Relaxed structures from a DFT study of these cases:
- a 2-atom Bi cluster on Ta(110)
- a single Bi adatom on Ta(110)
- a 3-atom Bi cluster on Ta(110)
- a 4-atom Bi cluster on Ta(110)
- a 5-atom Bi cluster on Ta(110)
- a 6-atom Bi cluster on Ta(110)

They can include metastable forms and reference structures, such as a clean host or a free molecule. Learned potentials proposed many of the starting structures, and made any amorphous part.

A slab (BiTa96), relaxed in r2SCAN+rVV10 with the first 48 atoms held:
97
Lattice="11.4114 -8.0691 0 7.6076 10.7588 0 0 0 25.5" pbc="T T F"
Ta 7.608 -5.379 2
Ta 10.46 -5.379 2
Ta 3.804 -2.69 2
Ta 6.657 -2.69 2
Ta 9.51 -2.69 2
Ta 12.362 -2.69 2
Ta 0 0 2
Ta 2.853 0 2
Ta 5.706 0 2
Ta 8.559 0 2
Ta 11.411 0 2
Ta 14.264 0 2
Ta 1.902 2.69 2
Ta 4.755 2.69 2
Ta 7.608 2.69 2
Ta 10.46 2.69 2
Ta 13.313 2.69 2
Ta 16.166 2.69 2
Ta 3.804 5.379 2
Ta 6.657 5.379 2
Ta 9.51 5.379 2
Ta 12.362 5.379 2
Ta 5.706 8.069 2
Ta 8.559 8.069 2
Ta 9.51 -6.724 4.329
Ta 5.706 -4.035 4.329
Ta 8.559 -4.035 4.329
Ta 11.411 -4.035 4.329
Ta 1.902 -1.345 4.329
Ta 4.755 -1.345 4.329
Ta 7.608 -1.345 4.329
Ta 10.46 -1.345 4.329
Ta 13.313 -1.345 4.329
Ta 0.951 1.345 4.329
Ta 3.804 1.345 4.329
Ta 6.657 1.345 4.329
Ta 9.51 1.345 4.329
Ta 12.362 1.345 4.329
Ta 15.215 1.345 4.329
Ta 2.853 4.035 4.329
Ta 5.706 4.035 4.329
Ta 8.559 4.035 4.329
Ta 11.411 4.035 4.329
Ta 14.264 4.035 4.329
Ta 4.755 6.724 4.329
Ta 7.608 6.724 4.329
Ta 10.46 6.724 4.329
Ta 6.657 9.414 4.329
Ta 7.61 -5.377 6.643
Ta 9.508 -2.693 6.644
Ta 12.361 -2.691 6.647
Ta 15.212 -2.686 6.633
Ta 8.558 -0.002 6.646
Ta 11.411 0 6.638
Ta 14.264 0 6.635
Ta 17.113 0.001 6.633
Ta 4.76 2.697 6.625
Ta 7.612 2.688 6.633
Ta 10.46 2.69 6.635
Ta 13.313 2.69 6.638
Ta 16.167 2.692 6.647
Ta 6.657 5.38 6.631
Ta 9.512 5.376 6.634
Ta 12.364 5.381 6.646
Ta 8.554 8.062 6.625
Ta 11.403 -8.061 6.652
Ta 10.458 -5.377 6.651
Ta 13.303 -5.374 6.652
Ta 3.814 -2.696 6.651
Ta 6.66 -2.692 6.65
Ta 2.854 -0.001 6.681
Ta 5.715 -0.008 6.651
Ta 9.494 -6.7 8.89
Ta 5.735 -4.038 8.89
Ta 8.561 -4.036 8.879
Ta 11.384 -4.028 8.89
Ta 14.244 -4.003 8.874
Ta 7.621 -1.371 8.89
Ta 4.748 -1.339 8.91
Ta 10.474 -1.327 8.863
Ta 13.323 -1.344 8.873
Ta 16.16 -1.34 8.865
Ta 0.963 1.337 8.908
Ta 6.691 1.334 8.875
Ta 12.362 1.346 8.875
Ta 15.218 1.336 8.873
Ta 3.868 1.439 8.891
Ta 9.505 1.355 8.873
Ta 18.032 1.354 8.874
Ta 5.709 4.04 8.863
Ta 8.565 4.03 8.865
Ta 11.401 4.036 8.873
Ta 14.252 4.016 8.864
Ta 7.604 6.721 8.863
Ta 10.482 6.696 8.875
Ta 9.442 9.322 8.89
Bi 2.881 -0.02 11.146

A slab (BiTa96), relaxed in RPBE with the first 48 atoms held:
97
Lattice="11.5673 -8.1793 0 7.7115 10.9058 0 0 0 25.8483" pbc="T T F"
Ta 7.712 -5.453 2.027
Ta 10.603 -5.452 2.027
Ta 3.856 -2.727 2.027
Ta 6.748 -2.727 2.027
Ta 9.64 -2.727 2.027
Ta 12.531 -2.727 2.027
Ta 0 0 2.027
Ta 2.892 0 2.027
Ta 5.784 0 2.027
Ta 8.676 0 2.027
Ta 11.567 0 2.027
Ta 14.459 0 2.027
Ta 1.928 2.727 2.027
Ta 4.82 2.727 2.027
Ta 7.712 2.727 2.027
Ta 10.603 2.727 2.027
Ta 13.495 2.727 2.027
Ta 16.387 2.727 2.027
Ta 3.856 5.452 2.027
Ta 6.748 5.452 2.027
Ta 9.64 5.452 2.027
Ta 12.531 5.452 2.027
Ta 5.784 8.179 2.027
Ta 8.676 8.179 2.027
Ta 9.64 -6.816 4.388
Ta 5.784 -4.09 4.388
Ta 8.676 -4.09 4.388
Ta 11.567 -4.09 4.388
Ta 1.928 -1.363 4.388
Ta 4.82 -1.363 4.388
Ta 7.712 -1.363 4.388
Ta 10.603 -1.363 4.388
Ta 13.495 -1.363 4.388
Ta 0.964 1.363 4.388
Ta 3.856 1.363 4.388
Ta 6.748 1.363 4.388
Ta 9.64 1.363 4.388
Ta 12.531 1.363 4.388
Ta 15.423 1.363 4.388
Ta 2.892 4.09 4.388
Ta 5.784 4.09 4.388
Ta 8.676 4.09 4.388
Ta 11.567 4.09 4.388
Ta 14.459 4.09 4.388
Ta 4.82 6.816 4.388
Ta 7.712 6.816 4.388
Ta 10.603 6.816 4.388
Ta 6.748 9.542 4.388
Ta 11.56 -8.172 6.747
Ta 7.713 -5.452 6.738
Ta 10.601 -5.452 6.742
Ta 13.486 -5.449 6.746
Ta 3.865 -2.731 6.747
Ta 6.751 -2.729 6.742
Ta 9.639 -2.728 6.738
Ta 12.529 -2.729 6.74
Ta 15.42 -2.724 6.727
Ta 5.791 -0.007 6.747
Ta 8.674 -0.003 6.741
Ta 11.569 0.001 6.733
Ta 14.46 -0.001 6.729
Ta 17.347 0.002 6.727
Ta 4.825 2.733 6.719
Ta 7.716 2.724 6.727
Ta 10.603 2.727 6.729
Ta 13.495 2.725 6.732
Ta 16.389 2.729 6.74
Ta 9.643 5.449 6.727
Ta 6.748 5.453 6.726
Ta 12.534 5.455 6.741
Ta 8.671 8.173 6.719
Ta 2.891 0 6.776
Ta 9.632 -6.792 8.998
Ta 5.809 -4.092 9
Ta 8.675 -4.089 8.992
Ta 11.542 -4.09 8.998
Ta 14.442 -4.065 8.992
Ta 4.805 -1.353 9.027
Ta 7.722 -1.386 9
Ta 13.504 -1.366 8.985
Ta 16.381 -1.359 8.98
Ta 10.617 -1.345 8.982
Ta 0.983 1.349 9.029
Ta 6.78 1.354 8.991
Ta 9.636 1.371 8.986
Ta 12.533 1.362 8.992
Ta 15.428 1.355 8.985
Ta 18.286 1.371 8.991
Ta 3.919 1.451 9.016
Ta 5.786 4.092 8.977
Ta 8.682 4.085 8.981
Ta 11.558 4.089 8.986
Ta 14.446 4.07 8.982
Ta 7.71 6.813 8.977
Ta 10.623 6.788 8.99
Ta 9.578 9.453 9.017
Bi 2.879 0.01 11.319

A slab (BiTa96), relaxed in PBEsol with the first 48 atoms held:
97
Lattice="11.3674 -8.038 0 7.5783 10.7173 0 0 0 25.4016" pbc="T T F"
Ta 7.579 -5.358 1.992
Ta 10.42 -5.358 1.992
Ta 3.789 -2.68 1.992
Ta 6.631 -2.68 1.992
Ta 9.473 -2.68 1.992
Ta 12.314 -2.68 1.992
Ta 0 0 1.992
Ta 2.842 0 1.992
Ta 5.684 0 1.992
Ta 8.526 0 1.992
Ta 11.367 0 1.992
Ta 14.209 0 1.992
Ta 1.895 2.68 1.992
Ta 4.737 2.68 1.992
Ta 7.579 2.68 1.992
Ta 10.42 2.68 1.992
Ta 13.262 2.68 1.992
Ta 16.104 2.68 1.992
Ta 3.789 5.358 1.992
Ta 6.631 5.358 1.992
Ta 9.473 5.358 1.992
Ta 12.314 5.358 1.992
Ta 5.684 8.038 1.992
Ta 8.526 8.038 1.992
Ta 9.473 -6.698 4.312
Ta 5.684 -4.019 4.312
Ta 8.526 -4.019 4.312
Ta 11.367 -4.019 4.312
Ta 1.895 -1.34 4.312
Ta 4.737 -1.34 4.312
Ta 7.579 -1.34 4.312
Ta 10.42 -1.34 4.312
Ta 13.262 -1.34 4.312
Ta 0.947 1.34 4.312
Ta 3.789 1.34 4.312
Ta 6.631 1.34 4.312
Ta 9.473 1.34 4.312
Ta 12.314 1.34 4.312
Ta 15.156 1.34 4.312
Ta 2.842 4.019 4.312
Ta 5.684 4.019 4.312
Ta 8.526 4.019 4.312
Ta 11.367 4.019 4.312
Ta 14.209 4.019 4.312
Ta 4.737 6.698 4.312
Ta 7.579 6.698 4.312
Ta 10.42 6.698 4.312
Ta 6.631 9.378 4.312
Ta 11.359 -8.03 6.625
Ta 7.58 -5.356 6.616
Ta 10.417 -5.357 6.624
Ta 13.252 -5.353 6.625
Ta 3.8 -2.685 6.624
Ta 6.634 -2.681 6.623
Ta 9.471 -2.682 6.617
Ta 12.313 -2.681 6.62
Ta 15.154 -2.676 6.606
Ta 5.693 -0.008 6.624
Ta 8.525 -0.002 6.619
Ta 11.367 0 6.611
Ta 14.209 0 6.608
Ta 17.047 0.002 6.606
Ta 4.741 2.686 6.598
Ta 7.582 2.678 6.606
Ta 10.42 2.68 6.608
Ta 13.262 2.679 6.611
Ta 16.105 2.682 6.62
Ta 6.631 5.359 6.604
Ta 9.476 5.356 6.607
Ta 12.316 5.36 6.62
Ta 8.521 8.031 6.598
Ta 2.843 -0.001 6.654
Ta 8.528 -4.021 8.842
Ta 14.189 -3.987 8.837
Ta 10.434 -1.322 8.827
Ta 13.272 -1.338 8.836
Ta 16.098 -1.335 8.828
Ta 6.665 1.329 8.838
Ta 9.469 1.35 8.836
Ta 12.314 1.341 8.838
Ta 15.159 1.331 8.836
Ta 17.962 1.348 8.838
Ta 5.687 4.024 8.826
Ta 8.532 4.015 8.828
Ta 11.357 4.02 8.836
Ta 14.197 4.001 8.827
Ta 7.575 6.695 8.826
Ta 10.441 6.67 8.839
Ta 9.458 -6.675 8.854
Ta 5.713 -4.023 8.853
Ta 11.34 -4.013 8.854
Ta 7.592 -1.366 8.853
Ta 4.729 -1.334 8.873
Ta 0.959 1.332 8.871
Ta 3.853 1.433 8.854
Ta 9.406 9.286 8.853
Bi 2.87 -0.02 11.1

A slab (Bi2Ta96), relaxed in r2SCAN+rVV10 with the first 48 atoms held:
98
Lattice="11.4114 -8.0691 0 7.6076 10.7588 0 0 0 25.5" pbc="T T F"
Ta 7.608 -5.379 2
Ta 10.46 -5.379 2
Ta 3.804 -2.69 2
Ta 6.657 -2.69 2
Ta 9.51 -2.69 2
Ta 12.362 -2.69 2
Ta 0 0 2
Ta 2.853 0 2
Ta 5.706 0 2
Ta 8.559 0 2
Ta 11.411 0 2
Ta 14.264 0 2
Ta 1.902 2.69 2
Ta 4.755 2.69 2
Ta 7.608 2.69 2
Ta 10.46 2.69 2
Ta 13.313 2.69 2
Ta 16.166 2.69 2
Ta 3.804 5.379 2
Ta 6.657 5.379 2
Ta 9.51 5.379 2
Ta 12.362 5.379 2
Ta 5.706 8.069 2
Ta 8.559 8.069 2
Ta 9.51 -6.724 4.329
Ta 5.706 -4.035 4.329
Ta 8.559 -4.035 4.329
Ta 11.411 -4.035 4.329
Ta 1.902 -1.345 4.329
Ta 4.755 -1.345 4.329
Ta 7.608 -1.345 4.329
Ta 10.46 -1.345 4.329
Ta 13.313 -1.345 4.329
Ta 0.951 1.345 4.329
Ta 3.804 1.345 4.329
Ta 6.657 1.345 4.329
Ta 9.51 1.345 4.329
Ta 12.362 1.345 4.329
Ta 15.215 1.345 4.329
Ta 2.853 4.035 4.329
Ta 5.706 4.035 4.329
Ta 8.559 4.035 4.329
Ta 11.411 4.035 4.329
Ta 14.264 4.035 4.329
Ta 4.755 6.724 4.329
Ta 7.608 6.724 4.329
Ta 10.46 6.724 4.329
Ta 6.657 9.414 4.329
Ta 7.607 -5.376 6.65
Ta 13.305 -5.368 6.648
Ta 6.658 -2.693 6.65
Ta 9.509 -2.693 6.648
Ta 12.36 -2.687 6.637
Ta 15.213 -2.684 6.627
Ta 5.71 -0.006 6.649
Ta 8.558 -0.002 6.643
Ta 11.413 0 6.631
Ta 14.263 0.004 6.627
Ta 4.763 2.7 6.608
Ta 7.609 2.685 6.627
Ta 10.46 2.689 6.632
Ta 13.315 2.692 6.643
Ta 16.162 2.696 6.649
Ta 6.659 5.373 6.627
Ta 9.512 5.376 6.638
Ta 12.364 5.383 6.648
Ta 5.698 8.059 6.608
Ta 8.567 8.058 6.648
Ta 11.408 -8.06 6.685
Ta 10.45 -5.374 6.655
Ta 3.814 -2.696 6.655
Ta 2.857 -0.009 6.685
Ta 9.515 -6.721 8.905
Ta 5.729 -4.043 8.896
Ta 8.536 -4.027 8.896
Ta 11.375 -4.003 8.877
Ta 14.256 -3.985 8.881
Ta 7.627 -1.353 8.881
Ta 4.75 -1.348 8.905
Ta 10.475 -1.328 8.864
Ta 13.316 -1.338 8.867
Ta 16.163 -1.339 8.859
Ta 6.682 1.333 8.876
Ta 12.366 1.336 8.877
Ta 1.004 1.414 8.945
Ta 9.506 1.354 8.877
Ta 15.191 1.356 8.876
Ta 3.873 1.455 8.879
Ta 5.71 4.029 8.859
Ta 8.557 4.027 8.867
Ta 11.398 4.018 8.864
Ta 14.246 4.043 8.881
Ta 7.617 6.674 8.881
Ta 10.497 6.693 8.877
Ta 6.588 9.304 8.878
Ta 9.457 9.346 8.945
Bi 3.027 0.044 11.223
Bi 18.845 2.647 11.223

A slab (Bi2Ta96), relaxed in RPBE with the first 48 atoms held:
98
Lattice="11.5673 -8.1793 0 7.7115 10.9058 0 0 0 25.8483" pbc="T T F"
Ta 7.712 -5.453 2.027
Ta 10.603 -5.452 2.027
Ta 3.856 -2.727 2.027
Ta 6.748 -2.727 2.027
Ta 9.64 -2.727 2.027
Ta 12.531 -2.727 2.027
Ta 0 0 2.027
Ta 2.892 0 2.027
Ta 5.784 0 2.027
Ta 8.676 0 2.027
Ta 11.567 0 2.027
Ta 14.459 0 2.027
Ta 1.928 2.727 2.027
Ta 4.82 2.727 2.027
Ta 7.712 2.727 2.027
Ta 10.603 2.727 2.027
Ta 13.495 2.727 2.027
Ta 16.387 2.727 2.027
Ta 3.856 5.452 2.027
Ta 6.748 5.452 2.027
Ta 9.64 5.452 2.027
Ta 12.531 5.452 2.027
Ta 5.784 8.179 2.027
Ta 8.676 8.179 2.027
Ta 9.64 -6.816 4.388
Ta 5.784 -4.09 4.388
Ta 8.676 -4.09 4.388
Ta 11.567 -4.09 4.388
Ta 1.928 -1.363 4.388
Ta 4.82 -1.363 4.388
Ta 7.712 -1.363 4.388
Ta 10.603 -1.363 4.388
Ta 13.495 -1.363 4.388
Ta 0.964 1.363 4.388
Ta 3.856 1.363 4.388
Ta 6.748 1.363 4.388
Ta 9.64 1.363 4.388
Ta 12.531 1.363 4.388
Ta 15.423 1.363 4.388
Ta 2.892 4.09 4.388
Ta 5.784 4.09 4.388
Ta 8.676 4.09 4.388
Ta 11.567 4.09 4.388
Ta 14.459 4.09 4.388
Ta 4.82 6.816 4.388
Ta 7.712 6.816 4.388
Ta 10.603 6.816 4.388
Ta 6.748 9.542 4.388
Ta 7.71 -5.45 6.742
Ta 10.595 -5.449 6.75
Ta 13.49 -5.443 6.741
Ta 3.864 -2.73 6.749
Ta 6.749 -2.729 6.742
Ta 9.639 -2.73 6.742
Ta 12.529 -2.724 6.731
Ta 15.421 -2.721 6.72
Ta 5.787 -0.005 6.743
Ta 8.674 -0.002 6.737
Ta 11.569 0 6.726
Ta 14.458 0.004 6.722
Ta 17.342 -0.01 6.701
Ta 4.829 2.737 6.701
Ta 7.713 2.722 6.722
Ta 10.602 2.726 6.726
Ta 13.496 2.729 6.737
Ta 16.384 2.732 6.743
Ta 6.75 5.448 6.72
Ta 9.642 5.451 6.731
Ta 12.532 5.456 6.742
Ta 8.681 8.17 6.741
Ta 11.566 -8.171 6.78
Ta 2.893 -0.008 6.78
Ta 9.656 -6.818 9.021
Ta 5.805 -4.091 9.006
Ta 8.654 -4.088 9.006
Ta 11.535 -4.063 8.989
Ta 14.451 -4.047 8.993
Ta 4.803 -1.362 9.021
Ta 7.726 -1.372 8.991
Ta 13.496 -1.357 8.981
Ta 16.383 -1.357 8.973
Ta 10.616 -1.345 8.98
Ta 6.768 1.354 8.991
Ta 9.636 1.371 8.99
Ta 12.534 1.356 8.99
Ta 15.402 1.373 8.991
Ta 3.922 1.466 9.001
Ta 5.788 4.083 8.973
Ta 8.675 4.084 8.981
Ta 11.554 4.072 8.98
Ta 14.445 4.099 8.991
Ta 7.719 6.773 8.993
Ta 10.636 6.79 8.989
Ta 6.681 9.44 9.001
Ta 1.021 1.43 9.069
Ta 9.582 9.476 9.069
Bi 3.066 0.05 11.396
Bi 19.104 2.677 11.397

A slab (Bi2Ta96), relaxed in PBEsol with the first 48 atoms held:
98
Lattice="11.3674 -8.038 0 7.5783 10.7173 0 0 0 25.4016" pbc="T T F"
Ta 7.579 -5.358 1.992
Ta 10.42 -5.358 1.992
Ta 3.789 -2.68 1.992
Ta 6.631 -2.68 1.992
Ta 9.473 -2.68 1.992
Ta 12.314 -2.68 1.992
Ta 0 0 1.992
Ta 2.842 0 1.992
Ta 5.684 0 1.992
Ta 8.526 0 1.992
Ta 11.367 0 1.992
Ta 14.209 0 1.992
Ta 1.895 2.68 1.992
Ta 4.737 2.68 1.992
Ta 7.579 2.68 1.992
Ta 10.42 2.68 1.992
Ta 13.262 2.68 1.992
Ta 16.104 2.68 1.992
Ta 3.789 5.358 1.992
Ta 6.631 5.358 1.992
Ta 9.473 5.358 1.992
Ta 12.314 5.358 1.992
Ta 5.684 8.038 1.992
Ta 8.526 8.038 1.992
Ta 9.473 -6.698 4.312
Ta 5.684 -4.019 4.312
Ta 8.526 -4.019 4.312
Ta 11.367 -4.019 4.312
Ta 1.895 -1.34 4.312
Ta 4.737 -1.34 4.312
Ta 7.579 -1.34 4.312
Ta 10.42 -1.34 4.312
Ta 13.262 -1.34 4.312
Ta 0.947 1.34 4.312
Ta 3.789 1.34 4.312
Ta 6.631 1.34 4.312
Ta 9.473 1.34 4.312
Ta 12.314 1.34 4.312
Ta 15.156 1.34 4.312
Ta 2.842 4.019 4.312
Ta 5.684 4.019 4.312
Ta 8.526 4.019 4.312
Ta 11.367 4.019 4.312
Ta 14.209 4.019 4.312
Ta 4.737 6.698 4.312
Ta 7.579 6.698 4.312
Ta 10.42 6.698 4.312
Ta 6.631 9.378 4.312
Ta 7.577 -5.356 6.625
Ta 10.409 -5.355 6.632
Ta 13.254 -5.349 6.619
Ta 3.8 -2.683 6.632
Ta 6.632 -2.682 6.625
Ta 9.472 -2.682 6.623
Ta 12.312 -2.677 6.612
Ta 15.154 -2.675 6.6
Ta 5.687 -0.008 6.625
Ta 8.524 -0.002 6.619
Ta 11.368 -0.001 6.608
Ta 14.208 0.005 6.603
Ta 17.043 -0.008 6.582
Ta 4.744 2.688 6.582
Ta 7.579 2.674 6.603
Ta 10.42 2.68 6.608
Ta 13.263 2.682 6.619
Ta 16.1 2.688 6.626
Ta 6.634 5.354 6.6
Ta 9.475 5.357 6.612
Ta 12.315 5.362 6.623
Ta 8.534 8.028 6.619
Ta 11.365 -8.028 6.659
Ta 2.844 -0.009 6.659
Ta 11.336 -3.991 8.839
Ta 14.203 -3.976 8.84
Ta 7.593 -1.349 8.844
Ta 10.432 -1.325 8.833
Ta 13.263 -1.335 8.831
Ta 16.099 -1.335 8.822
Ta 6.651 1.33 8.841
Ta 9.469 1.348 8.84
Ta 12.319 1.332 8.84
Ta 15.137 1.35 8.841
Ta 3.853 1.443 8.841
Ta 5.689 4.015 8.822
Ta 8.524 4.014 8.831
Ta 11.356 4.004 8.833
Ta 14.194 4.028 8.845
Ta 7.584 6.655 8.84
Ta 10.452 6.671 8.839
Ta 6.566 9.275 8.841
Ta 9.482 -6.695 8.875
Ta 5.704 -4.024 8.857
Ta 8.505 -4.014 8.857
Ta 4.726 -1.342 8.874
Ta 1.002 1.41 8.909
Ta 9.418 9.307 8.909
Bi 2.999 0.044 11.185
Bi 18.788 2.636 11.186

A slab (Bi3Ta96), relaxed in r2SCAN+rVV10 with the first 48 atoms held:
99
Lattice="11.4114 -8.0691 0 7.6076 10.7588 0 0 0 25.5" pbc="T T F"
Ta 7.608 -5.379 2
Ta 10.46 -5.379 2
Ta 3.804 -2.69 2
Ta 6.657 -2.69 2
Ta 9.51 -2.69 2
Ta 12.362 -2.69 2
Ta 0 0 2
Ta 2.853 0 2
Ta 5.706 0 2
Ta 8.559 0 2
Ta 11.411 0 2
Ta 14.264 0 2
Ta 1.902 2.69 2
Ta 4.755 2.69 2
Ta 7.608 2.69 2
Ta 10.46 2.69 2
Ta 13.313 2.69 2
Ta 16.166 2.69 2
Ta 3.804 5.379 2
Ta 6.657 5.379 2
Ta 9.51 5.379 2
Ta 12.362 5.379 2
Ta 5.706 8.069 2
Ta 8.559 8.069 2
Ta 9.51 -6.724 4.329
Ta 5.706 -4.035 4.329
Ta 8.559 -4.035 4.329
Ta 11.411 -4.035 4.329
Ta 1.902 -1.345 4.329
Ta 4.755 -1.345 4.329
Ta 7.608 -1.345 4.329
Ta 10.46 -1.345 4.329
Ta 13.313 -1.345 4.329
Ta 0.951 1.345 4.329
Ta 3.804 1.345 4.329
Ta 6.657 1.345 4.329
Ta 9.51 1.345 4.329
Ta 12.362 1.345 4.329
Ta 15.215 1.345 4.329
Ta 2.853 4.035 4.329
Ta 5.706 4.035 4.329
Ta 8.559 4.035 4.329
Ta 11.411 4.035 4.329
Ta 14.264 4.035 4.329
Ta 4.755 6.724 4.329
Ta 7.608 6.724 4.329
Ta 10.46 6.724 4.329
Ta 6.657 9.414 4.329
Ta 13.309 -5.37 6.645
Ta 12.361 -2.686 6.633
Ta 15.212 -2.687 6.624
Ta 5.717 -0.001 6.645
Ta 8.563 0 6.633
Ta 11.412 0 6.627
Ta 14.263 0.003 6.624
Ta 4.765 2.704 6.596
Ta 7.611 2.688 6.624
Ta 10.464 2.689 6.624
Ta 6.653 5.374 6.621
Ta 9.502 5.367 6.613
Ta 5.697 8.057 6.613
Ta 11.409 -8.059 6.688
Ta 7.609 -5.377 6.66
Ta 10.451 -5.377 6.654
Ta 3.814 -2.688 6.688
Ta 6.662 -2.697 6.654
Ta 9.507 -2.694 6.655
Ta 2.847 -0.008 6.689
Ta 13.318 2.696 6.65
Ta 16.163 2.696 6.65
Ta 12.37 5.379 6.65
Ta 8.558 8.068 6.668
Ta 9.516 -6.725 8.908
Ta 5.703 -4.029 8.909
Ta 8.555 -4.04 8.918
Ta 11.392 -3.994 8.864
Ta 14.257 -4 8.883
Ta 7.653 -1.35 8.864
Ta 4.801 -1.277 8.944
Ta 10.473 -1.328 8.869
Ta 13.319 -1.338 8.869
Ta 6.692 1.349 8.883
Ta 12.356 1.336 8.878
Ta 15.179 1.344 8.866
Ta 17.999 1.257 8.878
Ta 1 1.411 8.944
Ta 9.514 1.352 8.869
Ta 3.882 1.456 8.868
Ta 5.702 4.03 8.859
Ta 8.558 4.034 8.864
Ta 11.423 4 8.866
Ta 14.273 4.048 8.909
Ta 10.401 6.63 8.878
Ta 4.754 6.724 8.864
Ta 7.571 6.673 8.909
Ta 9.476 9.366 9.01
Bi 18.838 2.638 11.232
Bi 11.424 7.882 11.231
Bi 3.022 0.24 11.319

A slab (Bi3Ta96), relaxed in RPBE with the first 48 atoms held:
99
Lattice="11.5673 -8.1793 0 7.7115 10.9058 0 0 0 25.8483" pbc="T T F"
Ta 7.712 -5.453 2.027
Ta 10.603 -5.452 2.027
Ta 3.856 -2.727 2.027
Ta 6.748 -2.727 2.027
Ta 9.64 -2.727 2.027
Ta 12.531 -2.727 2.027
Ta 0 0 2.027
Ta 2.892 0 2.027
Ta 5.784 0 2.027
Ta 8.676 0 2.027
Ta 11.567 0 2.027
Ta 14.459 0 2.027
Ta 1.928 2.727 2.027
Ta 4.82 2.727 2.027
Ta 7.712 2.727 2.027
Ta 10.603 2.727 2.027
Ta 13.495 2.727 2.027
Ta 16.387 2.727 2.027
Ta 3.856 5.452 2.027
Ta 6.748 5.452 2.027
Ta 9.64 5.452 2.027
Ta 12.531 5.452 2.027
Ta 5.784 8.179 2.027
Ta 8.676 8.179 2.027
Ta 9.64 -6.816 4.388
Ta 5.784 -4.09 4.388
Ta 8.676 -4.09 4.388
Ta 11.567 -4.09 4.388
Ta 1.928 -1.363 4.388
Ta 4.82 -1.363 4.388
Ta 7.712 -1.363 4.388
Ta 10.603 -1.363 4.388
Ta 13.495 -1.363 4.388
Ta 0.964 1.363 4.388
Ta 3.856 1.363 4.388
Ta 6.748 1.363 4.388
Ta 9.64 1.363 4.388
Ta 12.531 1.363 4.388
Ta 15.423 1.363 4.388
Ta 2.892 4.09 4.388
Ta 5.784 4.09 4.388
Ta 8.676 4.09 4.388
Ta 11.567 4.09 4.388
Ta 14.459 4.09 4.388
Ta 4.82 6.816 4.388
Ta 7.712 6.816 4.388
Ta 10.603 6.816 4.388
Ta 6.748 9.542 4.388
Ta 10.597 -5.45 6.748
Ta 13.493 -5.445 6.738
Ta 6.752 -2.732 6.748
Ta 9.637 -2.73 6.747
Ta 12.531 -2.723 6.726
Ta 15.421 -2.724 6.717
Ta 5.791 0.001 6.738
Ta 8.679 0 6.726
Ta 11.567 0 6.721
Ta 14.457 0.003 6.718
Ta 4.83 2.741 6.689
Ta 7.715 2.725 6.717
Ta 10.607 2.726 6.718
Ta 13.499 2.733 6.742
Ta 16.385 2.732 6.744
Ta 6.745 5.448 6.713
Ta 9.631 5.442 6.705
Ta 12.537 5.453 6.744
Ta 5.776 8.168 6.705
Ta 11.567 -8.171 6.783
Ta 7.713 -5.451 6.751
Ta 3.864 -2.724 6.783
Ta 2.885 -0.01 6.786
Ta 8.675 8.179 6.762
Ta 9.655 -6.82 9.023
Ta 5.775 -4.076 9.023
Ta 8.668 -4.101 9.021
Ta 11.55 -4.056 8.978
Ta 14.452 -4.06 8.993
Ta 7.749 -1.369 8.978
Ta 13.5 -1.357 8.983
Ta 16.387 -1.361 8.975
Ta 10.614 -1.348 8.981
Ta 18.251 1.28 9
Ta 6.778 1.367 8.993
Ta 9.644 1.37 8.983
Ta 12.525 1.355 8.986
Ta 15.389 1.363 8.981
Ta 3.929 1.467 8.991
Ta 5.78 4.084 8.969
Ta 8.678 4.09 8.975
Ta 11.579 4.058 8.981
Ta 14.473 4.11 9.011
Ta 10.546 6.728 9
Ta 7.68 6.771 9.013
Ta 4.858 -1.294 9.064
Ta 1.017 1.423 9.064
Ta 9.604 9.492 9.133
Bi 19.084 2.679 11.402
Bi 11.587 7.981 11.402
Bi 3.064 0.244 11.492
